Relaxed structures: P-3m1 PdTe2(0001) on I-4 InPS4(100)

11 cells of PdTe2(0001) on 3 of InPS4(100), with [5-4-10] along [011]; the film is strained by +2.3% and −4.4% in the plane and +1.8% along its normal. The learned potential PET-MAD placed the film on the substrate, for up to three pairs of terminations. DFT then relaxed up to 6 Å on each side of the interface, with the rest of the substrate held and the rest of the film rigid, and the same atoms of each slab alone.

The interface (21 In, 21 P, 33 Pd, 84 S and 66 Te atoms), relaxed in r2SCAN+rVV10:
225
Lattice="5.6373 9.0581 0 -11.2745 9.0581 0 0 0 50.4" pbc="T T F"
S -7.481 7.943 7.544
S -1.844 7.943 7.544
S 3.793 7.943 7.544
S -4.297 5.667 7.698
S 1.341 5.667 7.698
S -4.297 14.725 7.698
P -3.051 6.724 8.701
P 2.586 6.724 8.701
P -3.051 15.782 8.701
In -6.093 8.206 9.546
In -0.456 8.206 9.546
In -6.093 17.264 9.546
S -1.564 5.721 9.857
S -7.201 14.779 9.857
S -1.564 14.779 9.857
S -9.459 7.907 10.255
S -3.822 7.907 10.255
S 1.816 7.907 10.255
S 1.068 3.353 10.358
S -4.569 12.412 10.358
S 1.068 12.412 10.358
S -1.405 1.204 10.618
S -7.042 10.263 10.618
S -1.405 10.263 10.618
P -0.01 2.244 11.699
In -2.82 4.534 11.701
In 2.818 4.534 11.701
P -5.648 11.303 11.699
P -0.01 11.303 11.699
In -2.82 13.592 11.701
S -9.944 10.203 12.774
S -4.306 10.203 12.774
S 1.331 10.203 12.774
S -1.091 3.345 13.054
S -6.728 12.403 13.054
S -1.091 12.403 13.054
S -7.365 7.874 13.175
S -1.728 7.874 13.175
S 3.909 7.874 13.175
S -4.167 5.713 13.433
S 1.47 5.713 13.433
S -4.167 14.771 13.433
In 0 0 14.524
P -8.456 6.794 14.524
P -2.819 6.794 14.524
P 2.819 6.794 14.524
In -5.637 9.058 14.524
In 0 9.058 14.524
S -7.107 5.713 15.615
S -1.47 5.713 15.615
S -7.107 14.771 15.615
S -9.547 7.874 15.873
S -3.909 7.874 15.873
S 1.728 7.874 15.873
S 1.091 3.345 15.994
S -4.547 12.403 15.994
S 1.091 12.403 15.994
S -1.349 1.184 16.252
S -6.986 10.242 16.252
S -1.349 10.242 16.252
P 0 2.265 17.343
In -2.819 4.529 17.343
In 2.819 4.529 17.343
P -5.637 11.323 17.343
P 0 11.323 17.343
In -2.819 13.587 17.343
S -9.926 10.242 18.433
S -4.289 10.242 18.433
S 1.349 10.242 18.433
S -1.091 3.345 18.691
S -6.728 12.403 18.691
S -1.091 12.403 18.691
S -7.365 7.874 18.813
S -1.728 7.874 18.813
S 3.909 7.874 18.813
S -4.167 5.713 19.071
S 1.47 5.713 19.071
S -4.167 14.771 19.071
In 0 0 20.161
P -8.456 6.794 20.161
P -2.819 6.794 20.161
P 2.819 6.794 20.161
In -5.637 9.058 20.161
In 0 9.058 20.161
S -7.107 5.713 21.252
S -1.47 5.713 21.252
S -7.107 14.771 21.252
S -9.577 7.856 21.51
S -3.904 7.885 21.515
S 1.743 7.9 21.51
S 1.076 3.4 21.644
S 1.038 12.47 21.631
S -4.498 12.34 21.734
S -1.335 1.218 21.889
S -6.989 10.249 21.871
S -1.319 10.218 21.922
P -0.014 2.319 23.006
In -2.854 4.56 22.953
P 0.037 11.308 23
In -8.376 13.497 22.965
P -5.612 11.217 23.052
In -2.786 13.591 23.058
S 1.491 10.267 24.011
S -4.365 10.071 24.174
S -9.973 10.373 24.183
S -1.127 3.427 24.334
S -1.722 7.908 24.28
S -7.673 8.111 24.252
S -6.715 12.327 24.39
S -1.033 12.363 24.384
S 4.153 7.95 24.592
S 1.684 5.79 24.731
S -4.048 5.728 24.847
S -4.088 14.597 24.922
In 0.553 8.193 25.013
In -5.47 7.987 25.324
P -8.439 6.91 25.743
P 3.159 6.736 25.932
P -2.503 6.788 25.852
In -0.096 0.352 26.086
S -1.238 5.694 26.848
S -6.86 6.193 26.788
S -3.631 8.072 27.035
S -7.063 14.552 27.007
S -9.57 7.973 27.111
S 1.897 7.962 27.068
Te -0.67 2.118 28.23
Te -9.202 10.335 29.436
Te 4.489 7.634 29.541
Te -5.187 4.471 29.608
Te 1.371 5.305 29.574
Te -5.792 8.648 29.596
Te -2.631 11.087 29.621
Te -6.193 12.652 29.582
Te -2.105 6.989 29.734
Te 0.878 9.545 29.659
Te -3.156 15.1 29.671
Pd -0.25 0.834 30.67
Pd 2.22 7.516 30.947
Pd -8.527 12.456 30.914
Pd -0.793 5.113 31.041
Pd -4.442 6.696 30.987
Pd -8.03 8.307 30.96
Pd -4.925 10.783 31.013
Pd 1.69 11.659 31.025
Pd -5.46 14.852 30.985
Pd -1.348 9.213 31.099
Pd -1.822 13.235 31.056
Te 0.408 3.056 32.14
Te 3.133 9.763 32.141
Te -3.068 4.743 32.281
Te -7.247 10.505 32.297
Te -7.763 14.616 32.33
Te -4.703 17.122 32.259
Te -6.681 6.358 32.406
Te -3.641 8.849 32.385
Te -4.133 12.978 32.37
Te 0.025 7.374 32.453
Te -0.581 11.358 32.531
Te -1.798 2.783 34.823
Te -5.386 4.429 34.823
Te 1.277 5.253 34.823
Te -2.311 6.9 34.823
Te 4.351 7.723 34.823
Te -5.898 8.547 34.823
Te 0.764 9.37 34.823
Te -9.486 10.194 34.823
Te -2.823 11.017 34.823
Te -6.411 12.664 34.823
Te -3.336 15.135 34.823
Pd -0.479 0.854 36.219
Pd -0.992 4.971 36.219
Pd -4.579 6.618 36.219
Pd 2.083 7.442 36.219
Pd -8.166 8.265 36.219
Pd -1.504 9.088 36.219
Pd -5.091 10.735 36.219
Pd 1.571 11.559 36.219
Pd -8.679 12.382 36.219
Pd -2.017 13.206 36.219
Pd -5.604 14.853 36.219
Te 0.328 3.044 37.615
Te -3.259 4.691 37.615
Te 3.403 5.514 37.615
Te -6.847 6.338 37.615
Te -0.185 7.161 37.615
Te -3.772 8.808 37.615
Te 2.89 9.632 37.615
Te -7.359 10.455 37.615
Te -0.697 11.278 37.615
Te -4.284 12.925 37.615
Te -4.797 17.043 37.615
Te -1.98 2.757 40.094
Te 1.095 5.228 40.094
Te -2.492 6.875 40.094
Te 4.17 7.698 40.094
Te -6.08 8.522 40.094
Te 0.583 9.345 40.094
Te -9.667 10.169 40.094
Te -3.005 10.992 40.094
Te -6.592 12.639 40.094
Te 0.07 13.462 40.094
Te -3.517 15.109 40.094
Pd -0.671 0.829 41.468
Pd -1.184 4.947 41.468
Pd -4.771 6.593 41.468
Pd 1.891 7.417 41.468
Pd -8.358 8.24 41.468
Pd -1.696 9.064 41.468
Pd -5.283 10.711 41.468
Pd 1.379 11.534 41.468
Pd -8.871 12.358 41.468
Pd -2.208 13.181 41.468
Pd -5.796 14.828 41.468
Te 0.122 3.018 42.865
Te -3.465 4.665 42.865
Te 3.197 5.489 42.865
Te -7.052 6.312 42.865
Te -0.39 7.136 42.865
Te -3.978 8.783 42.865
Te 2.685 9.606 42.865
Te -7.565 10.43 42.865
Te -0.903 11.253 42.865
Te -4.49 12.9 42.865
Te -5.002 17.017 42.865

The strained slab of P-3m1 PdTe2(0001) alone (33 Pd and 66 Te atoms), relaxed in r2SCAN+rVV10:
99
Lattice="5.6373 9.0581 0 -11.2745 9.0581 0 0 0 26.88" pbc="T T F"
Te -1.624 2.857 6.796
Te -5.21 4.502 6.798
Te 1.452 5.326 6.797
Te -2.135 6.973 6.797
Te 4.528 7.796 6.798
Te -5.722 8.62 6.798
Te 0.939 9.445 6.797
Te -9.307 10.265 6.798
Te -2.648 11.091 6.797
Te -6.235 12.738 6.798
Te -3.16 15.208 6.799
Pd -0.315 0.928 8.195
Pd -0.828 5.046 8.193
Pd -4.415 6.691 8.194
Pd 2.247 7.515 8.193
Pd -8.002 8.338 8.196
Pd -1.341 9.163 8.194
Pd -4.928 10.809 8.195
Pd 1.733 11.634 8.193
Pd -8.515 12.457 8.194
Pd -1.853 13.279 8.195
Pd -5.44 14.926 8.195
Te 0.481 3.118 9.565
Te -3.106 4.763 9.566
Te -6.692 6.409 9.568
Te -0.031 7.235 9.566
Te -3.618 8.881 9.565
Te 3.042 9.706 9.564
Te -7.205 10.529 9.567
Te -0.544 11.352 9.565
Te -4.13 12.998 9.567
Te -7.718 14.646 9.565
Te -4.642 17.116 9.567
Te -1.832 2.83 12.043
Te -5.419 4.477 12.043
Te 1.243 5.301 12.043
Te -2.344 6.948 12.043
Te 4.318 7.771 12.043
Te -5.932 8.595 12.043
Te 0.73 9.418 12.043
Te -9.519 10.242 12.043
Te -2.857 11.065 12.043
Te -6.444 12.712 12.043
Te -3.369 15.182 12.043
Pd -0.513 0.902 13.439
Pd -1.025 5.019 13.439
Pd -4.612 6.666 13.439
Pd 2.05 7.489 13.439
Pd -8.2 8.313 13.439
Pd -1.538 9.136 13.439
Pd -5.125 10.783 13.439
Pd 1.537 11.607 13.439
Pd -8.712 12.43 13.439
Pd -2.05 13.254 13.439
Pd -5.638 14.901 13.439
Te 0.294 3.092 14.834
Te -3.293 4.739 14.834
Te 3.369 5.562 14.834
Te -6.88 6.385 14.834
Te -0.218 7.209 14.834
Te -3.806 8.856 14.834
Te 2.857 9.679 14.834
Te -7.393 10.503 14.834
Te -0.731 11.326 14.834
Te -4.318 12.973 14.834
Te -4.831 17.09 14.834
Te -2.014 2.805 17.314
Te 1.061 5.276 17.314
Te -2.526 6.923 17.314
Te 4.136 7.746 17.314
Te -6.113 8.569 17.314
Te 0.549 9.393 17.314
Te -9.701 10.216 17.314
Te -3.039 11.04 17.314
Te -6.626 12.687 17.314
Te 0.036 13.51 17.314
Te -3.551 15.157 17.314
Pd -0.705 0.877 18.688
Pd -1.217 4.994 18.688
Pd -4.805 6.641 18.688
Pd 1.858 7.465 18.688
Pd -8.392 8.288 18.688
Pd -1.73 9.112 18.688
Pd -5.317 10.759 18.688
Pd 1.345 11.582 18.688
Pd -8.904 12.406 18.688
Pd -2.242 13.229 18.688
Pd -5.83 14.876 18.688
Te 0.089 3.066 20.084
Te -3.499 4.713 20.084
Te 3.164 5.537 20.084
Te -7.086 6.36 20.084
Te -0.424 7.184 20.084
Te -4.011 8.831 20.084
Te 2.651 9.654 20.084
Te -7.598 10.477 20.084
Te -0.936 11.301 20.084
Te -4.524 12.948 20.084
Te -5.036 17.065 20.084
